Relaxed structures from a DFT study of these cases:
- the reaction SiMe3(NEt2) → SiMe3* + NEt2* (SiMe3(NEt2) = (diethylamino)trimethylsilane) on amorphous Al2O3 with 7.2 OH per nm²
- the reaction O-H* + SiMe3(NEt2) → O-SiMe3* + HNEt2 (SiMe3(NEt2) = (diethylamino)trimethylsilane) on amorphous Al2O3 with 7.2 OH per nm²
- (diethylamino)trimethylsilane adsorbed on amorphous Al2O3 with 7.2 OH per nm²

They can include metastable forms and reference structures, such as a clean host or a free molecule. Learned potentials proposed many of the starting structures, and made any amorphous part.

A slab (Al36C3H22O61Si), relaxed in r2SCAN+rVV10 with the first 52 atoms held:
123
Lattice="10.3634 0 0 -0.0736 10.699 0 0 0 32.5" pbc="T T F"
H 0.559 4.656 6
H 9.607 0.713 6.198
H 5.632 10.403 6.731
O 0.467 5.129 6.828
O 9.748 10.666 6.761
H 9.216 6.821 7.071
O 5.081 10.394 7.52
H 5.85 3.325 7.611
H 1.074 0.032 7.696
O 8.667 6.339 7.703
O 9.895 2.857 7.856
O 7.309 9.059 7.923
O 7.394 1.112 8.008
O 5.21 2.731 8.013
O 2.407 3.369 8.13
Al 9.449 4.684 8.081
Al 1.776 5.05 8.104
O 2.843 6.349 8.106
Al 8.641 10.293 8.097
O 1.708 0.529 8.281
Al 1.059 2.227 8.485
Al 5.694 1.061 8.626
O 7.882 4.029 8.639
O 9.609 8.793 8.656
Al 8.473 2.212 8.85
Al 5.698 9.097 8.78
Al 8.071 7.672 8.858
O 3.776 9.044 9.201
Al 3.864 3.176 9.336
O 0.419 4.942 9.326
O 9.387 0.712 9.424
Al 3.141 7.388 9.432
O 4.031 1.361 9.509
O 6.329 7.542 9.528
Al 2.936 10.63 9.5
O 5.972 10.427 9.972
Al 6.879 4.149 10.114
O 0.801 2.328 10.245
O 5.134 4.168 10.174
Al 10.305 8.272 10.16
O 1.593 7.613 10.329
O 9.011 7.104 10.36
O 7.605 2.534 10.503
O 2.728 4.054 10.619
Al 0.226 0.58 10.739
O 4.096 6.629 10.674
Al 0.954 4.024 10.782
O 1.936 10.629 10.955
O 7.274 5.504 11.122
Al 5.875 6.843 11.183
O 9.971 9.604 11.252
Al 4.009 4.947 11.604
Al 5.887 10.121 11.642
Al 8.893 5.933 11.703
O 10.054 4.545 11.954
Al 8.014 1.815 12.087
Al 1.987 7.266 12.083
O 9.743 1.331 12.206
O 6.371 8.45 12.198
O 4.388 10.533 12.5
O 6.89 0.55 12.577
O 2.475 5.648 12.57
O 5.234 5.972 12.62
O 0.264 7.416 12.662
Al 2.552 10.396 12.69
O 4.509 3.568 12.761
Al 10.093 9.12 12.898
O 2.73 8.533 13.065
O 7.628 3.125 13.172
O 2.307 1.427 13.32
O 8.61 5.918 13.515
O 0.873 10.226 13.536
Al 0.393 1.207 13.706
Al 3.492 2.588 13.825
Al 6.008 3.34 13.767
Al 9.669 4.35 13.811
Al 7.063 8.513 13.881
Al 5.344 0.235 14.045
O 8.814 8.609 13.962
O 0.309 2.912 14.338
Al 2.266 5.352 14.313
Al 5.126 6.149 14.323
O 5.076 1.917 14.486
O 0.545 5.504 14.537
Al 9.954 7.031 14.461
H 1.25 3.247 14.651
O 2.631 3.737 14.803
O 6.488 7.148 14.81
O 6.623 10.003 14.798
O 9.379 0.931 14.907
O 6.039 4.717 14.906
O 3.489 6.568 14.878
Al 2.844 8.337 14.938
O 3.874 9.996 14.902
Al 7.638 5.619 15.098
O 0.977 8.04 15.175
O 8.642 4.113 15.339
Al 8.047 10.664 15.675
Al 9.155 2.494 15.879
O 8.852 6.725 15.945
H 3.876 10.096 15.871
H 0.811 8.391 16.058
H 8.571 7.571 16.351
O 7.647 1.519 16.516
O 3.015 8.614 16.691
O 8.517 9.399 16.774
H 4.555 1.392 17.005
O 10.134 2.499 17.293
H 6.028 4.038 17.334
H 3.004 7.87 17.291
H 0.443 3.169 17.414
H 8.951 9.649 17.591
H 5.205 10.567 17.577
C 5.157 0.934 17.794
Si 6.806 1.783 17.951
C 6.624 3.622 18.15
H 7.602 4.109 18.159
H 4.59 1.002 18.726
H 6.124 3.86 19.092
C 7.789 1.044 19.348
H 8.828 1.375 19.286
H 7.687 10.65 19.322
H 7.387 1.353 20.316

A slab (Al36C7H33NO61Si), relaxed in r2SCAN+rVV10 with the first 52 atoms held:
139
Lattice="10.3634 0 0 -0.0736 10.699 0 0 0 32.5" pbc="T T F"
H 0.559 4.656 6
H 9.607 0.713 6.198
H 5.632 10.403 6.731
O 0.467 5.129 6.828
O 9.748 10.666 6.761
H 9.216 6.821 7.071
O 5.081 10.394 7.52
H 5.85 3.325 7.611
H 1.074 0.032 7.696
O 8.667 6.339 7.703
O 9.895 2.857 7.856
O 7.309 9.059 7.923
O 7.394 1.112 8.008
O 5.21 2.731 8.013
O 2.407 3.369 8.13
Al 9.449 4.684 8.081
Al 1.776 5.05 8.104
O 2.843 6.349 8.106
Al 8.641 10.293 8.097
O 1.708 0.529 8.281
Al 1.059 2.227 8.485
Al 5.694 1.061 8.626
O 7.882 4.029 8.639
O 9.609 8.793 8.656
Al 8.473 2.212 8.85
Al 5.698 9.097 8.78
Al 8.071 7.672 8.858
O 3.776 9.044 9.201
Al 3.864 3.176 9.336
O 0.419 4.942 9.326
O 9.387 0.712 9.424
Al 3.141 7.388 9.432
O 4.031 1.361 9.509
O 6.329 7.542 9.528
Al 2.936 10.63 9.5
O 5.972 10.427 9.972
Al 6.879 4.149 10.114
O 0.801 2.328 10.245
O 5.134 4.168 10.174
Al 10.305 8.272 10.16
O 1.593 7.613 10.329
O 9.011 7.104 10.36
O 7.605 2.534 10.503
O 2.728 4.054 10.619
Al 0.226 0.58 10.739
O 4.096 6.629 10.674
Al 0.954 4.024 10.782
O 1.936 10.629 10.955
O 7.274 5.504 11.122
Al 5.875 6.843 11.183
O 9.971 9.604 11.252
Al 4.009 4.947 11.604
Al 5.906 10.103 11.642
Al 8.889 5.939 11.7
O 10.049 4.551 11.945
Al 8.013 1.8 12.091
Al 1.982 7.256 12.075
O 9.746 1.31 12.244
O 6.385 8.453 12.23
O 4.383 10.529 12.454
O 6.904 0.52 12.597
O 2.462 5.636 12.556
O 5.239 5.968 12.617
O 0.264 7.425 12.659
Al 2.562 10.371 12.677
O 4.512 3.574 12.76
Al 10.083 9.128 12.896
O 2.748 8.515 13.037
O 7.637 3.114 13.176
O 2.325 1.432 13.291
O 8.611 5.925 13.51
O 0.894 10.214 13.51
Al 0.495 1.218 13.688
Al 3.489 2.603 13.821
Al 6.014 3.335 13.762
Al 9.666 4.365 13.8
Al 7.071 8.581 13.945
Al 5.269 0.229 14.012
O 8.827 8.612 13.981
O 0.29 2.925 14.296
Al 2.261 5.352 14.302
Al 5.142 6.153 14.319
Al 9.959 7.049 14.449
O 5.061 1.915 14.468
O 0.541 5.516 14.534
H 1.225 3.259 14.652
O 2.604 3.732 14.791
O 3.497 6.548 14.845
O 6.506 7.153 14.818
O 6.05 4.711 14.909
Al 2.854 8.331 14.904
O 3.752 10.041 14.86
O 6.449 9.989 14.874
O 9.734 0.924 15.133
Al 7.644 5.625 15.081
O 0.995 8.043 15.165
O 8.657 4.136 15.342
H 9.497 0.059 15.489
H 3.87 10.178 15.825
Al 9.196 2.517 15.902
O 8.857 6.74 15.956
H 0.901 8.252 16.106
O 7.563 1.696 16.297
H 8.495 7.565 16.316
Al 6.836 10.673 16.509
O 3.094 8.497 16.646
H 2.878 1.118 16.69
H 6.941 2.299 16.722
H 5.091 2.233 16.872
O 8.124 9.648 17.065
H 3.096 7.709 17.188
O 10.158 2.674 17.316
N 5.413 0.262 17.499
C 3.243 1.537 17.633
H -0.008 3.554 17.633
H 0.814 9.605 17.579
C 4.77 1.564 17.677
H 2.838 2.546 17.713
H 0.308 7.914 17.884
C 0.266 8.943 18.256
H 5.48 9.051 18.314
H 2.818 0.941 18.442
H 3.879 9.712 18.377
Si 8.867 9.491 18.536
C 4.93 9.978 18.51
H 5.08 2.038 18.623
H 9.65 1.116 18.949
H 7.972 7.215 18.931
H 0.823 8.95 19.198
C 8.964 0.419 19.439
H 7.984 0.9 19.463
C 8.031 8.137 19.517
H 7.023 8.398 19.839
C 5.146 10.402 19.961
H 4.592 0.555 20.229
H 6.183 10.67 20.167
H 8.615 7.911 20.414
H 9.29 0.281 20.474
H 4.872 9.58 20.627
